Relaxed point defects in Al2SnO4 (Ama2)

Each is one defect in a periodic cell, named by the atoms that it adds and removes. Nearby atoms may have rearranged, and its site needn't be the most stable one. Unless it was free, the lattice is the bulk crystal's, which may come from another functional.

One interstitial C atom (Al16CO32Sn8, charge +2), loosely relaxed in r2SCAN:
57
Lattice="8.3098 0 -5.0338 -8.3098 0 -5.0338 0 9.4021 -5.0338" pbc="T T T"
Al 0.445 6.264 -12.601
Sn -2.077 8.918 -12.504
O -0.117 4.659 -12.392
O 2.105 6.233 -11.892
O -3.625 7.481 -11.771
O -0.529 7.483 -11.77
Sn -2.076 4.228 -10.197
Al 0.522 1.732 -10.035
Sn 2.093 5.194 -10.037
Al -3.718 7.725 -10.025
Al -0.437 7.725 -10.024
Al 4.539 7.983 -10.012
O -4.294 9.29 -9.56
O 0.137 9.291 -9.56
O 0.23 0.106 -9.482
O 6.233 8.021 -9.367
O 2.179 1.877 -9.323
O 3.59 6.655 -9.292
O -2.078 7.68 -9.325
O -3.588 2.886 -9.18
O -0.565 2.887 -9.18
O -4.657 6.451 -9.228
O 0.503 6.452 -9.227
Sn 2.079 0.413 -7.735
Al 4.674 3.02 -7.598
Al 3.711 6.263 -7.567
Sn -2.076 8.967 -7.623
Al -4.536 6.295 -7.47
Al 0.381 6.294 -7.47
Al -3.668 3.075 -7.434
Al -0.487 3.076 -7.433
O 4.273 4.658 -7.354
O -3.728 4.777 -6.948
O -0.429 4.778 -6.948
O 2.051 6.232 -6.859
O -4.728 1.883 -6.763
O 0.574 1.883 -6.764
O 3.628 1.886 -6.767
O 6.234 2.87 -6.796
O -3.654 7.635 -6.723
O -0.499 7.636 -6.722
O -2.078 2.624 -6.432
Sn -2.077 5.271 -5.429
Al -4.603 1.483 -5.078
Al 0.448 1.484 -5.079
Al 3.634 1.73 -5.001
C -2.079 3.062 -5.045
Sn 2.062 5.194 -5.003
Al -0.382 7.984 -4.977
O 3.926 0.105 -4.449
O -3.262 2.544 -4.365
O -0.894 2.543 -4.366
O 1.976 1.883 -4.294
O 0.567 6.656 -4.258
Sn 2.078 0.424 -2.711
Al -0.516 3.02 -2.565
O 0.529 1.886 -1.732

One interstitial C atom (Al16CO32Sn8, charge +4), loosely relaxed in r2SCAN:
57
Lattice="8.3098 0 -5.0338 -8.3098 0 -5.0338 0 9.4021 -5.0338" pbc="T T T"
Al 0.424 6.246 -12.605
Sn -2.069 8.894 -12.565
O -0.107 4.64 -12.31
O 2.089 6.254 -11.909
O -3.616 7.513 -11.808
O -0.535 7.504 -11.806
Sn -2.08 4.265 -10.222
Al 0.498 1.678 -10.071
Sn 2.095 5.185 -10.078
Al -3.702 7.748 -10.064
Al -0.438 7.741 -10.062
Al 4.514 7.938 -9.997
O 0.223 0.059 -9.496
O -4.181 9.343 -9.546
O 0.07 9.328 -9.546
O 6.23 7.884 -9.404
O 2.148 1.844 -9.339
O -4.704 6.523 -9.282
O 0.555 6.507 -9.282
O 3.616 6.586 -9.302
O -2.07 7.657 -9.339
O -3.589 2.861 -9.249
O -0.569 2.855 -9.248
Sn 2.077 0.367 -7.769
Sn -2.083 8.951 -7.658
Al 3.734 6.253 -7.568
Al 4.656 3.024 -7.512
Al -3.793 3.106 -7.545
Al -0.371 3.098 -7.543
Al -4.598 6.299 -7.549
Al 0.444 6.289 -7.548
O 4.269 4.65 -7.254
O -3.74 4.792 -7.112
O -0.411 4.784 -7.109
O 2.068 6.257 -6.875
O 3.609 1.833 -6.803
O -4.717 1.872 -6.79
O 0.56 1.865 -6.79
O 6.231 2.826 -6.796
O -3.527 7.436 -6.675
O -0.631 7.423 -6.673
O -2.078 2.734 -6.337
Sn -2.074 5.568 -5.783
Al -4.678 1.458 -5.121
Al 0.521 1.459 -5.118
Al 3.648 1.689 -5.038
C -2.08 2.634 -5.047
Sn 2.072 5.188 -5.043
Al -0.361 7.934 -4.963
O 3.914 0.063 -4.479
O -3.221 2.582 -4.4
O -0.941 2.556 -4.4
O 2.002 1.861 -4.301
O 0.542 6.585 -4.271
Sn 2.075 0.362 -2.751
Al -0.502 3.014 -2.476
O 0.536 1.817 -1.768

One interstitial C atom (Al16CO32Sn8, atomic moments summing to 1.3 μB), loosely relaxed in r2SCAN:
57
Lattice="8.3098 0 -5.0338 -8.3098 0 -5.0338 0 9.4021 -5.0338" pbc="T T T"
Sn -1.989 9.005 -12.802
Al 0.385 6.214 -12.61
O 2.032 6.407 -11.984
O -0.086 4.684 -11.939
O -0.562 7.53 -11.897
O -3.622 7.587 -11.895
Sn 2.131 5.156 -10.265
Sn -2.094 4.347 -10.176
Al -3.726 7.806 -10.154
Al -0.456 7.784 -10.146
Al 4.547 7.849 -10.133
O -7.906 8.739 -9.953
Al 0.566 1.962 -9.949
O -0.003 9.375 -9.631
O -2.09 7.664 -9.453
O 0.533 6.509 -9.398
O -4.733 6.574 -9.382
O 3.558 6.602 -9.371
O 6.188 7.65 -9.45
O 2.194 1.858 -9.299
O -3.587 2.877 -9.251
O -0.487 3.142 -9.219
C -0.007 0.266 -9.116
Al 0.472 6.259 -7.664
Sn -2.114 8.909 -7.737
Sn 1.976 0.517 -7.606
Al -4.64 6.337 -7.646
Al 3.692 6.361 -7.622
Al 4.574 3.119 -7.503
Al -3.705 3.156 -7.523
Al -0.429 3.169 -7.456
O 4.129 4.751 -7.154
O -4.185 4.757 -7.07
O 0.177 4.698 -6.948
O 2.064 6.487 -6.912
O -0.728 7.302 -6.932
O 6.195 2.984 -6.779
O -2.07 3.054 -6.799
O -3.684 7.598 -6.846
O -4.667 1.9 -6.726
O 0.538 1.917 -6.687
O 3.569 1.926 -6.714
Sn 2.082 5.04 -5.308
Al -0.597 7.313 -5.195
Al -4.52 1.611 -4.99
Al 0.449 1.598 -4.958
Al 3.712 1.645 -4.986
Sn -2.086 4.218 -5.025
O -4.103 0.002 -4.55
O 4.189 0.041 -4.539
O 2.078 1.734 -4.252
O 0.372 6.16 -4.308
O -3.525 2.836 -4.207
O -0.549 2.838 -4.172
Sn 2.117 0.51 -2.52
Al -0.481 3.087 -2.43
O 0.577 1.923 -1.633

One interstitial C atom (Al16CO32Sn8, charge -2), loosely relaxed in r2SCAN:
57
Lattice="8.3098 0 -5.0338 -8.3098 0 -5.0338 0 9.4021 -5.0338" pbc="T T T"
Al 0.517 6.316 -12.624
Sn -2.082 8.911 -12.614
O 0.247 4.653 -12.178
O 2.056 6.586 -11.921
O -0.585 7.461 -11.817
O -3.64 7.562 -11.811
Sn -2.206 4.562 -10.21
Sn 1.493 4.579 -10.208
Al 0.541 1.419 -10.134
Al -3.731 7.823 -10.063
Al -0.41 7.754 -10.072
Al 4.605 7.952 -10.06
O -7.831 9.155 -9.741
O 0.172 9.344 -9.686
O 2.125 1.812 -9.402
C -0.419 3.642 -9.427
O -2.067 7.799 -9.394
O 6.288 7.884 -9.423
O -3.582 2.984 -9.313
O 0.365 6.382 -9.262
O 3.645 6.784 -9.29
O -0.718 2.116 -9.167
O -4.754 6.679 -9.241
Sn 2.094 0.526 -7.661
Al -3.617 3.213 -7.57
Al -0.4 3.196 -7.557
Al 4.575 3.2 -7.617
Al 3.609 6.385 -7.639
Sn -2.078 8.971 -7.642
Al 0.387 6.24 -7.503
Al -4.642 6.394 -7.478
O 3.869 4.72 -7.251
O -3.948 4.845 -7.151
O 6.199 3.187 -6.931
O 0.624 1.949 -6.756
O 3.677 1.909 -6.801
O -4.658 1.962 -6.83
O -2.025 2.996 -6.798
O 2.01 6.544 -6.842
O -0.643 7.502 -6.816
O -3.621 7.71 -6.783
O 0.057 4.717 -6.692
Sn 2.092 5.167 -5.189
Al -4.557 1.669 -5.087
Al 3.762 1.748 -5.054
Sn -1.999 4.283 -5.122
Al -0.395 7.739 -5.083
Al 0.485 1.612 -5.037
O -4.148 0.059 -4.626
O 4.188 0.161 -4.498
O 2.119 1.813 -4.351
O -3.561 2.868 -4.301
O 0.454 6.425 -4.305
O -0.543 2.792 -4.223
Sn 2.237 0.475 -2.722
Al -0.449 3.093 -2.472
O 0.544 1.801 -1.778

One interstitial C atom (Al16CO32Sn8, charge -4), loosely relaxed in r2SCAN:
57
Lattice="8.3098 0 -5.0338 -8.3098 0 -5.0338 0 9.4021 -5.0338" pbc="T T T"
O 0.386 9.364 -14.447
Sn -2.239 9.035 -12.722
Al 0.421 6.276 -12.529
O 2.088 6.167 -12.029
O -0.096 4.719 -11.885
O -3.688 7.633 -11.816
O -0.506 7.582 -11.821
Sn 1.925 4.486 -10.525
Sn -1.98 4.335 -10.222
Al 0.507 1.624 -10.115
Al 4.729 7.782 -10.119
Al -3.879 7.945 -10.063
Al -0.571 7.878 -10.09
O -2.228 7.892 -9.527
O 6.362 7.738 -9.372
O -3.508 2.84 -9.312
O -0.559 2.868 -9.268
O -4.707 6.57 -9.3
O 3.775 6.644 -9.276
O 0.31 6.683 -9.238
O 2.02 1.946 -8.981
Sn 2.121 0.356 -7.736
Sn -1.848 9.28 -7.659
Al -3.515 3.048 -7.563
Al 4.531 3.172 -7.59
Al 0.449 6.418 -7.561
Al 3.641 6.38 -7.605
Al -0.298 3.162 -7.54
Al -4.558 6.24 -7.545
O -4.042 4.634 -7.133
O 3.962 4.742 -7.082
O 6.196 3.243 -6.985
O 0.143 4.772 -7.05
O -4.152 1.584 -6.834
O 3.757 1.842 -6.774
O -1.91 3.066 -6.795
O 2.06 6.576 -6.799
O -3.611 7.479 -6.785
O 0.54 1.875 -6.707
O -0.493 7.682 -6.711
C -6.647 2.532 -6.485
Al -4.926 1.772 -5.172
Sn 2.108 5.179 -5.189
Al 3.849 1.576 -5.062
Al 0.513 1.609 -4.994
Sn -2.013 4.151 -4.983
Al -0.306 7.87 -4.961
O 4.464 0.034 -4.56
O -4.676 0.05 -4.642
O -0.163 0.09 -4.484
O 2.195 1.622 -4.471
O -3.694 2.861 -4.318
O 0.52 6.486 -4.227
O -0.401 2.847 -4.107
Sn 2.164 0.661 -2.502
Al -0.251 2.929 -2.29
O -0.534 1.251 -1.545

One interstitial C atom (Al16CO32Sn8, charge -3, atomic moments summing to 0.6 μB), loosely relaxed in r2SCAN:
57
Lattice="8.3098 0 -5.0338 -8.3098 0 -5.0338 0 9.4021 -5.0338" pbc="T T T"
Sn -2.026 9.292 -12.785
Al 0.491 6.479 -12.703
O 0.072 4.854 -12.183
O 2.049 6.445 -11.899
O -0.482 7.686 -11.888
O -7.634 9.3 -10.413
Sn 1.416 4.835 -10.347
Sn -2.11 4.434 -10.107
Al -3.758 7.807 -10.096
Al -0.47 7.903 -10.143
Al 4.743 7.863 -10.051
Al 0.44 1.633 -10.018
C -0.215 3.501 -9.577
O 6.457 8.01 -9.492
O 0.372 6.53 -9.364
O -2.095 7.76 -9.436
O 2.124 1.812 -9.27
O 3.796 6.625 -9.337
O -3.523 2.833 -9.221
O -4.751 6.624 -9.224
O -0.607 1.219 -8.555
Al -0.43 2.961 -7.681
Al 3.582 6.326 -7.666
Sn -2.168 8.983 -7.712
Al 4.554 3.177 -7.569
Al 0.277 6.192 -7.614
Sn 2.009 0.65 -7.539
Al -3.678 3.088 -7.485
Al -4.619 6.32 -7.469
O -4.021 4.737 -7.142
O 3.826 4.678 -7.134
O 1.915 6.41 -6.967
O 6.178 3.201 -6.881
O -0.223 4.67 -6.906
O -0.702 7.465 -6.923
O -2.046 2.875 -6.806
O -3.595 7.607 -6.784
O -4.73 1.903 -6.69
O 3.675 1.882 -6.723
O 4.505 7.45 -6.733
O 0.774 2.151 -6.6
Sn -1.88 4.34 -5.276
Al -0.275 7.888 -5.26
Sn 2.179 5.186 -5.221
Al -4.573 1.629 -4.956
Al 3.759 1.643 -4.971
Al 0.532 1.734 -4.923
O 0.009 0.098 -4.631
O 4.299 0.069 -4.569
O -4.128 0.017 -4.499
O 0.566 6.616 -4.373
O 2.155 1.777 -4.25
O -3.567 2.857 -4.239
O -0.505 2.954 -4.191
Sn 1.982 0.456 -2.44
Al -0.473 3.213 -2.439
O 0.59 1.98 -1.788

One interstitial C atom (Al16CO32Sn8, charge -1, atomic moments summing to 0.6 μB), loosely relaxed in r2SCAN:
57
Lattice="8.3098 0 -5.0338 -8.3098 0 -5.0338 0 9.4021 -5.0338" pbc="T T T"
Sn -2.072 8.913 -12.689
Al 0.572 6.42 -12.637
O 2.17 6.377 -11.905
O -3.566 7.492 -11.801
O -0.47 7.569 -11.803
C 0.027 4.578 -11.305
Sn -1.913 4.253 -10.179
Sn 1.888 5.067 -10.186
Al 0.431 1.627 -10.05
Al -3.676 7.768 -10.065
Al 4.653 7.774 -10.058
Al -0.403 7.755 -10.048
O -4.145 9.371 -9.604
O 4.208 9.381 -9.595
O -0.067 0.06 -9.526
O 0.063 9.339 -9.536
O 2.07 1.691 -9.361
O -2.043 7.661 -9.37
O -3.602 2.769 -9.271
O -4.621 6.518 -9.264
O 3.665 6.586 -9.282
O 6.291 7.649 -9.349
O -0.548 2.815 -9.193
O 0.588 6.573 -9.209
Sn -2.048 8.927 -7.665
Sn 2.048 0.448 -7.632
Al -3.666 3.05 -7.554
Al 3.703 6.297 -7.577
Al -0.439 3.086 -7.465
Al 4.51 3.095 -7.514
Al -4.498 6.251 -7.514
Al 0.472 6.306 -7.482
O -4.013 4.666 -7.05
O 0.007 4.7 -7.03
O 4.031 4.682 -7.034
O 6.135 2.938 -6.855
O 3.545 1.823 -6.756
O -4.711 1.851 -6.762
O -2.062 2.893 -6.78
O 2.101 6.47 -6.803
O -3.533 7.531 -6.771
O -0.521 7.579 -6.758
O 0.564 1.832 -6.726
Sn -2.141 4.186 -5.081
Sn 2.183 5.182 -5.119
Al -4.606 1.574 -5.027
Al 0.438 1.551 -4.986
Al 3.713 1.57 -5.01
Al -0.4 7.855 -5.023
O 2.077 1.69 -4.299
O 0.742 6.761 -4.287
O -0.652 2.679 -4.22
O -3.656 2.82 -4.224
O -0.089 4.786 -2.727
Sn 2.08 0.424 -2.602
Al -0.528 3.019 -2.479
O 0.5 1.748 -1.752

One interstitial C atom (Al16CO32Sn8, charge +1, atomic moments summing to 0.6 μB), loosely relaxed in r2SCAN:
57
Lattice="8.3098 0 -5.0338 -8.3098 0 -5.0338 0 9.4021 -5.0338" pbc="T T T"
O 0.005 9.378 -14.595
Al 0.579 6.49 -12.688
Sn -2.064 8.95 -12.72
O 0.014 4.705 -12.395
O 2.137 6.384 -11.905
O -3.573 7.549 -11.814
O -0.492 7.524 -11.8
C 0.027 4.633 -11.069
Sn -2.04 4.115 -10.054
Sn 2.094 5.241 -10.101
Al -3.683 7.784 -10.067
Al -0.408 7.785 -10.05
Al 4.63 7.794 -10.071
Al 0.436 1.576 -10.036
O -4.139 9.381 -9.555
O 0.023 9.378 -9.543
O 4.173 9.38 -9.542
O 2.074 1.723 -9.352
O -2.047 7.644 -9.368
O 6.255 7.651 -9.366
O -3.606 2.813 -9.264
O -4.637 6.499 -9.3
O 3.634 6.546 -9.285
O -0.635 2.708 -9.205
O 0.656 6.624 -9.241
Sn 2.097 0.446 -7.654
Sn -2.065 8.936 -7.672
Al -4.52 6.263 -7.556
Al -3.708 3.056 -7.511
Al -0.438 3.054 -7.493
Al 4.543 3.107 -7.534
Al 0.466 6.301 -7.519
Al 3.73 6.317 -7.529
O 0.022 4.678 -7.124
O -4.097 4.674 -7.008
O 4.095 4.698 -7.014
O -4.71 1.821 -6.76
O 0.583 1.818 -6.766
O 3.602 1.833 -6.756
O -2.076 2.935 -6.81
O 6.193 2.996 -6.849
O 2.099 6.443 -6.832
O -3.58 7.537 -6.779
O -0.558 7.54 -6.799
Sn -2.143 4.231 -5.16
Sn 2.181 5.123 -5.194
Al -0.438 7.8 -5.067
Al -4.598 1.581 -5.014
Al 0.465 1.561 -5.033
Al 3.709 1.569 -5.015
O 2.084 1.711 -4.305
O -0.588 2.775 -4.305
O 0.615 6.59 -4.337
O -3.645 2.864 -4.245
Sn 2.087 0.421 -2.618
Al -0.552 2.899 -2.587
O 0.523 1.847 -1.72

One interstitial C atom (Al16CO32Sn8, charge +3, atomic moments summing to 0.8 μB), loosely relaxed in r2SCAN:
57
Lattice="8.3098 0 -5.0338 -8.3098 0 -5.0338 0 9.4021 -5.0338" pbc="T T T"
Al 0.434 6.263 -12.596
Sn -2.078 8.895 -12.548
O -0.121 4.664 -12.314
O 2.101 6.237 -11.901
O -3.628 7.503 -11.78
O -0.525 7.505 -11.78
Sn -2.077 4.263 -10.208
Sn 2.078 5.188 -10.053
Al 0.504 1.717 -10.029
Al -3.712 7.744 -10.034
Al -0.441 7.745 -10.035
Al 4.527 7.961 -10.004
O 0.18 0.097 -9.482
O -4.243 9.321 -9.536
O 0.089 9.322 -9.537
O 6.232 7.874 -9.381
O 2.164 1.865 -9.319
O 3.619 6.606 -9.3
O -2.077 7.674 -9.326
O -3.591 2.895 -9.188
O -0.563 2.896 -9.19
O -4.673 6.479 -9.246
O 0.52 6.481 -9.247
Sn 2.092 0.429 -7.721
Al 3.721 6.261 -7.561
Sn -2.077 8.966 -7.634
Al 4.669 3.03 -7.547
Al -3.698 3.09 -7.457
Al -0.456 3.089 -7.459
Al -4.558 6.306 -7.498
Al 0.403 6.306 -7.499
O 4.274 4.661 -7.276
O -3.704 4.799 -6.99
O -0.452 4.799 -6.993
O 2.054 6.237 -6.868
O -4.726 1.899 -6.751
O 0.572 1.899 -6.752
O 3.621 1.869 -6.764
O 6.233 2.849 -6.775
O -3.595 7.557 -6.698
O -0.56 7.557 -6.698
O -2.077 2.692 -6.395
Sn -2.077 5.343 -5.574
Al -4.62 1.49 -5.071
Al 0.466 1.491 -5.072
Al 3.652 1.716 -4.995
C -2.077 2.985 -5.022
Sn 2.077 5.189 -5.019
Al -0.373 7.962 -4.971
O 3.972 0.096 -4.448
O -3.253 2.597 -4.36
O -0.901 2.596 -4.36
O 1.992 1.863 -4.283
O 0.538 6.608 -4.266
Sn 2.064 0.426 -2.683
Al -0.513 3.031 -2.514
O 0.536 1.872 -1.731

One interstitial Cl atom (Al16ClO32Sn8, charge -1), loosely relaxed in r2SCAN:
57
Lattice="8.3098 0 -5.0338 -8.3098 0 -5.0338 0 9.4021 -5.0338" pbc="T T T"
O 0.192 9.323 -14.637
Sn -2.073 8.89 -12.669
Al 0.4 6.22 -12.595
O 0.324 4.556 -11.95
O 2.067 6.439 -11.904
O -3.704 7.606 -11.812
O -0.447 7.607 -11.812
Sn 2.007 5.066 -10.273
Al 0.502 1.542 -10.112
Sn -2.076 4.133 -10.086
Al -3.735 7.819 -10.065
Al -0.417 7.815 -10.065
Al 4.552 7.771 -10.094
O 3.958 9.327 -9.611
O 6.231 7.881 -9.507
O 2.101 1.752 -9.361
O -2.076 7.677 -9.411
O -3.622 2.738 -9.331
O -0.534 2.735 -9.331
O -4.694 6.538 -9.331
O 0.54 6.534 -9.33
O 3.654 6.489 -9.303
Cl 6.236 5.547 -7.869
Sn 2.061 0.391 -7.708
Al -3.731 3.027 -7.592
Al -0.422 3.024 -7.593
Al 3.753 6.225 -7.562
Al -4.634 6.262 -7.589
Al 0.479 6.26 -7.588
Sn -2.077 8.872 -7.636
Al 4.587 3.091 -7.519
O -4.219 4.631 -7.179
O 0.068 4.628 -7.18
O -2.077 2.888 -6.972
O 3.838 4.563 -6.914
O 2.088 6.442 -6.871
O -4.69 1.804 -6.765
O 0.536 1.8 -6.763
O 3.627 1.774 -6.817
O 6.232 2.91 -6.79
O -3.624 7.493 -6.808
O -0.532 7.49 -6.807
Sn -2.076 4.293 -5.283
Sn 2.148 5.071 -5.24
Al 3.65 1.548 -5.079
Al -0.398 7.767 -5.059
Al -4.574 1.625 -5.01
Al 0.418 1.622 -5.009
O -4.156 0.015 -4.506
O 0.009 0.011 -4.506
O 2.052 1.757 -4.325
O 0.502 6.484 -4.269
O -3.587 2.889 -4.246
O -0.571 2.884 -4.245
Sn 2.095 0.389 -2.677
Al -0.431 3.086 -2.484
O 0.522 1.764 -1.783

One interstitial Cl atom (Al16ClO32Sn8, charge +1), relaxed in r2SCAN:
57
Lattice="8.3098 0 -5.0338 -8.3098 0 -5.0338 0 9.4021 -5.0338" pbc="T T T"
Al 0.532 6.256 -12.475
Sn -2.08 8.89 -12.379
O 0.109 4.619 -12.083
O 2.195 6.254 -11.766
O -3.646 7.439 -11.668
O -0.515 7.438 -11.668
Sn -2.078 4.302 -10.356
Al 0.515 1.677 -10.211
Sn 2.037 5.191 -9.938
Al -3.725 7.772 -9.932
Al -0.436 7.772 -9.932
Al 4.544 7.927 -9.911
O 0.216 0.096 -9.553
O -4.29 9.38 -9.613
O 0.13 9.379 -9.613
O 2.114 1.86 -9.45
O -0.495 2.928 -9.445
O 6.229 8.116 -9.285
O -2.08 7.756 -9.238
O -4.6 6.468 -9.102
O 0.439 6.467 -9.103
O 3.504 6.699 -9.148
Cl 6.232 5.475 -8.958
Sn 2.068 0.385 -7.876
Al -3.717 3.005 -7.71
Al -0.444 3.004 -7.71
Al 4.588 3.092 -7.669
Sn -2.081 8.939 -7.453
Al -4.442 6.218 -7.351
Al 0.28 6.217 -7.352
Al 3.617 6.259 -7.441
O -2.081 2.607 -7.077
O 4.037 4.621 -7.05
O 6.228 2.995 -6.984
O 3.64 1.806 -6.927
O -4.737 1.857 -6.889
O 0.574 1.855 -6.889
O -3.705 4.629 -6.911
O -0.456 4.628 -6.913
O 1.953 6.258 -6.734
O -3.563 7.535 -6.595
O -0.599 7.535 -6.596
Sn -2.081 3.861 -5.512
Al -4.624 1.584 -5.155
Al 0.462 1.583 -5.155
Al 3.632 1.681 -5.177
Sn 2.114 5.191 -4.908
Al -0.396 7.925 -4.877
O 3.93 0.098 -4.523
O 2.033 1.863 -4.416
O -3.549 2.825 -4.425
O -0.615 2.823 -4.425
O 4.643 2.931 -4.411
O 0.644 6.696 -4.115
Sn 2.082 0.385 -2.844
Al -0.441 3.089 -2.635
O 0.506 1.803 -1.893

One interstitial Cl atom (Al16ClO32Sn8, atomic moments summing to 0.8 μB), loosely relaxed in r2SCAN:
57
Lattice="8.3098 0 -5.0338 -8.3098 0 -5.0338 0 9.4021 -5.0338" pbc="T T T"
O 0.198 9.382 -14.592
Al 0.461 6.217 -12.589
Sn -2.075 8.869 -12.61
O 0.261 4.573 -11.971
O 2.118 6.373 -11.885
O -3.653 7.498 -11.791
O -0.502 7.496 -11.79
Sn -2.075 4.184 -10.158
Sn 1.991 5.115 -10.182
Al 0.502 1.586 -10.128
Al 4.541 7.831 -10.052
Al -3.726 7.787 -10.048
Al -0.427 7.786 -10.049
O -4.216 9.388 -9.596
O 0.066 9.386 -9.598
O 3.955 9.387 -9.562
O 6.231 7.947 -9.475
O 2.102 1.79 -9.371
O -2.077 7.709 -9.372
O -3.623 2.803 -9.348
O -0.532 2.8 -9.349
O -4.655 6.5 -9.27
O 0.501 6.498 -9.27
O 3.596 6.553 -9.286
Cl 6.23 5.45 -8.301
Sn 2.063 0.376 -7.753
Al -3.721 3.022 -7.61
Al -0.432 3.02 -7.611
Al 3.693 6.221 -7.557
Sn -2.076 8.903 -7.598
Al 4.587 3.087 -7.547
Al -4.553 6.251 -7.518
Al 0.398 6.251 -7.518
O -3.984 4.657 -7.061
O -0.167 4.655 -7.063
O -2.077 2.757 -6.938
O 3.891 4.576 -6.938
O 2.036 6.376 -6.852
O -4.719 1.833 -6.8
O 0.566 1.831 -6.8
O 3.638 1.775 -6.84
O 6.232 2.937 -6.835
O -3.609 7.537 -6.759
O -0.547 7.534 -6.758
Sn -2.075 4.06 -5.305
Sn 2.168 5.114 -5.152
Al -4.602 1.601 -5.057
Al 0.448 1.601 -5.057
Al 3.652 1.592 -5.095
Al -0.388 7.827 -5.016
O 2.053 1.794 -4.337
O -3.571 2.859 -4.295
O -0.585 2.856 -4.293
O 0.555 6.546 -4.252
Sn 2.098 0.377 -2.722
Al -0.431 3.082 -2.512
O 0.516 1.769 -1.805

One interstitial Mg atom (Al16MgO32Sn8, charge +2), loosely relaxed in r2SCAN:
57
Lattice="8.3098 0 -5.0338 -8.3098 0 -5.0338 0 9.4021 -5.0338" pbc="T T T"
Al 0.505 6.266 -12.608
Sn -1.995 8.901 -12.589
O 2.076 6.482 -11.784
O -0.57 7.405 -11.764
O -3.59 7.599 -11.782
Al 0.46 1.656 -10.065
Sn -2.138 4.218 -10.08
Sn 2.078 5.26 -10.015
Al -0.388 7.797 -10.041
Al 4.541 7.797 -10.043
Al -3.705 7.877 -10.037
O 0.38 9.329 -9.619
O 3.772 9.328 -9.621
O 0.02 0.064 -9.545
O 2.077 1.804 -9.35
O -2.033 7.822 -9.368
O 6.185 7.823 -9.368
O -3.479 2.676 -9.297
O -0.517 2.924 -9.282
O -4.698 6.623 -9.294
O 0.54 6.545 -9.212
O 3.613 6.546 -9.213
Sn 2.079 0.423 -7.727
Al -3.594 3.026 -7.573
Al -4.662 6.266 -7.575
Sn -2.161 8.902 -7.556
Al -0.362 3.149 -7.532
Mg -6.234 3.247 -7.472
Al 4.516 3.15 -7.532
Al 0.425 6.334 -7.461
Al 3.727 6.334 -7.462
O -7.93 4.509 -7.398
O -4.536 4.509 -7.402
O 0.1 4.717 -6.95
O 4.051 4.718 -6.95
O 0.575 1.867 -6.767
O 3.579 1.868 -6.768
O -4.751 1.958 -6.776
O -2.026 3.107 -6.846
O 6.18 3.109 -6.845
O 2.076 6.537 -6.82
O -3.586 7.404 -6.732
O -0.567 7.6 -6.748
Sn 2.078 5.21 -5.177
Al 0.496 1.621 -5.041
Al 3.657 1.62 -5.042
Al -4.616 1.656 -5.032
Sn -2.02 4.218 -5.047
Al -0.451 7.876 -5.002
O -4.177 0.064 -4.512
O -0.679 2.677 -4.262
O 0.54 6.622 -4.259
O 2.077 1.947 -4.178
O -3.641 2.924 -4.248
Sn 2.076 0.017 -2.996
Al -0.563 3.026 -2.539
O 0.592 1.955 -1.742

One interstitial Mg atom (Al16MgO32Sn8), loosely relaxed in r2SCAN:
57
Lattice="8.3098 0 -5.0338 -8.3098 0 -5.0338 0 9.4021 -5.0338" pbc="T T T"
Sn -2.029 8.949 -12.71
Al 0.53 6.27 -12.518
O -0.008 4.688 -11.953
O 2.225 6.246 -12.015
O -3.577 7.557 -11.853
O -0.476 7.543 -11.786
Sn 3.029 4.796 -10.443
Sn -2.667 4.426 -10.144
Al 4.593 7.73 -10.083
Al -3.717 7.94 -10.148
Al 0.425 1.576 -10.012
Mg 0.302 4.652 -9.973
Al -0.49 7.795 -10.037
O 4.002 9.274 -9.616
O -0.08 0.007 -9.479
O -0.021 9.375 -9.488
O 2.084 1.61 -9.374
O -4.884 6.871 -9.428
O -2.137 7.672 -9.372
O 6.217 7.683 -9.367
O 0.335 6.465 -9.264
O -0.344 2.947 -9.216
O 3.71 6.461 -9.228
O -3.846 4.813 -8.199
Al -4.522 6.366 -7.775
Sn -2.086 8.962 -7.664
Sn 2.024 0.432 -7.61
Al -3.69 3.154 -7.635
Al -0.449 3.098 -7.46
Al 4.544 3.063 -7.467
Al 0.433 6.326 -7.528
Al 3.698 6.298 -7.489
O 0.015 4.713 -7.04
O 2.062 6.45 -6.852
O 3.511 1.831 -6.754
O -4.753 2.016 -6.779
O -2.11 3.015 -6.836
O 6.151 2.969 -6.814
O 4.162 4.698 -6.847
O -3.572 7.491 -6.8
O 0.499 1.807 -6.708
O -0.529 7.581 -6.742
Sn -2.206 4.339 -5.153
Sn 2.005 5.236 -5.082
Al 3.656 1.493 -5.028
Al 0.393 1.593 -4.95
Al -4.598 1.677 -5.044
Al -0.46 7.801 -5.001
O -3.946 0.16 -4.636
O 2.047 1.723 -4.285
O 4.787 2.607 -4.301
O -0.587 2.831 -4.192
O -3.714 2.925 -4.165
O 0.498 6.554 -4.202
Sn 2.047 0.522 -2.554
Al -0.549 3.102 -2.458
O 0.486 1.869 -1.681
